Relaxed structures: In0.375Ga0.625As/In0.3125Al0.6875As0.875P0.125 on In0.375Ga0.625As(001)

Each layer is strained to the substrate's lattice, and an alloy is one quasirandom cell.

Bulk In0.3125Al0.6875As0.875P0.125, strained in its (001) plane (11 Al, 14 As, 5 In and 2 P atoms), relaxed in r2SCAN+rVV10:
32
Lattice="8.2222 0 0 0 8.2222 0 0 0 11.4356" pbc="T T T"
In 8.204 0.015 0.642
Al 4.136 4.102 0.63
Al 8.2 4.098 0.63
Al 4.131 0.007 0.65
As 6.183 4.02 2.043
As 2.042 4.121 1.953
As 2.149 8.211 2.07
As 6.074 0.089 2.157
In 2.043 2.086 3.589
Al 6.174 2.088 3.576
In 2.001 6.136 3.624
In 6.21 6.133 3.606
As 4.214 2.162 5.036
As 8.115 2.049 5.11
As 4.112 6.071 5.124
P 8.207 6.174 5.197
In 4.162 0.023 6.545
Al 4.128 4.096 6.511
Al 8.201 4.141 6.472
Al 8.164 8.192 6.513
As 2.058 4.103 7.854
As 6.164 4.117 7.884
As 1.949 0.001 7.958
P 6.274 8.217 7.981
Al 6.178 2.037 9.244
Al 2.054 2.079 9.275
Al 2.061 6.138 9.288
Al 6.171 6.184 9.256
As 8.217 2.158 10.596
As 8.207 6.067 10.62
As 4.124 2.045 10.656
As 4.136 6.175 10.679

A superlattice of the two layers (15 Al, 45 As, 15 Ga, 18 In and 3 P atoms), relaxed in r2SCAN:
96
Lattice="8.2222 0 0 0 8.2222 0 0 0 34.6099" pbc="T T T"
Ga 8.207 4.178 0.678
Ga 4.132 8.191 0.748
In 8.209 8.17 0.721
Ga 4.13 4.131 0.761
As 2.041 4.188 2.071
As 6.185 4.209 2.11
As 2.159 8.139 2.184
As 6.069 8.122 2.222
In 2.085 2.09 3.624
In 6.141 2.091 3.63
Ga 2.092 6.125 3.589
Ga 6.137 6.125 3.632
As 0.012 6.161 4.944
As 0.004 2.046 5.141
As 4.104 6.058 5.06
As 4.111 2.163 5.238
In 0.005 4.156 6.624
Ga 4.109 4.152 6.629
In 0.005 8.164 6.628
In 4.109 8.181 6.622
As 2.161 4.131 8.111
As 6.064 4.133 8.107
As 2.057 8.218 8.223
As 6.167 8.216 8.218
Ga 2.09 2.095 9.531
Ga 6.134 2.095 9.53
Ga 2.089 6.142 9.523
Ga 6.134 6.141 9.522
As 0.001 6.065 10.82
As 0.003 2.171 10.871
As 4.111 6.173 10.918
As 4.11 2.051 10.975
Ga 4.109 4.149 12.301
Ga 0.003 4.153 12.326
In 0.004 8.199 12.314
Ga 4.11 8.183 12.343
As 2.078 4.205 13.692
As 6.145 4.199 13.676
As 2.15 8.121 13.801
As 6.074 8.128 13.789
In 2.111 2.086 15.214
In 6.111 2.088 15.209
Ga 2.1 6.127 15.23
Ga 6.125 6.126 15.196
As 8.204 6.07 16.541
As 8.22 2.148 16.693
As 4.135 6.142 16.692
As 4.112 2.061 16.87
Al 8.204 4.137 18.064
Al 4.134 8.183 18.137
In 8.195 8.188 18.087
Al 4.126 4.139 18.16
As 2.016 4.156 19.431
As 6.204 4.048 19.509
As 2.136 8.183 19.528
As 6.082 0.067 19.625
In 2.03 2.083 21.02
Al 6.181 2.091 21.016
In 1.989 6.143 21.116
In 6.216 6.133 21.091
As 4.208 2.167 22.465
As 8.115 2.048 22.555
As 4.112 6.072 22.592
P 8.203 6.176 22.679
Al 8.2 4.135 23.924
In 4.158 0.036 23.987
Al 4.126 4.09 23.958
Al 8.161 8.199 23.965
As 2.055 4.101 25.297
As 6.162 4.113 25.324
As 1.945 0.004 25.399
P 6.273 8.219 25.42
Al 6.179 2.034 26.674
Al 2.046 2.078 26.709
Al 2.053 6.139 26.723
Al 6.173 6.186 26.687
As 8.211 2.161 28.029
As 4.123 2.037 28.06
As 8.202 6.064 28.065
As 4.135 6.182 28.095
Al 4.137 4.094 29.443
Al 4.13 0.015 29.497
In 8.202 0.022 29.511
Al 8.192 4.089 29.509
As 2.074 4.098 30.777
As 2.158 0.002 30.921
As 6.14 4.003 30.888
As 6.063 0.103 31.011
Al 6.128 2.092 32.449
In 2.055 6.114 32.422
In 6.169 6.127 32.42
In 2.097 2.097 32.451
As 8.125 2.151 33.882
P 0 6.075 33.89
As 4.211 2.067 34.006
As 4.114 6.149 34.001
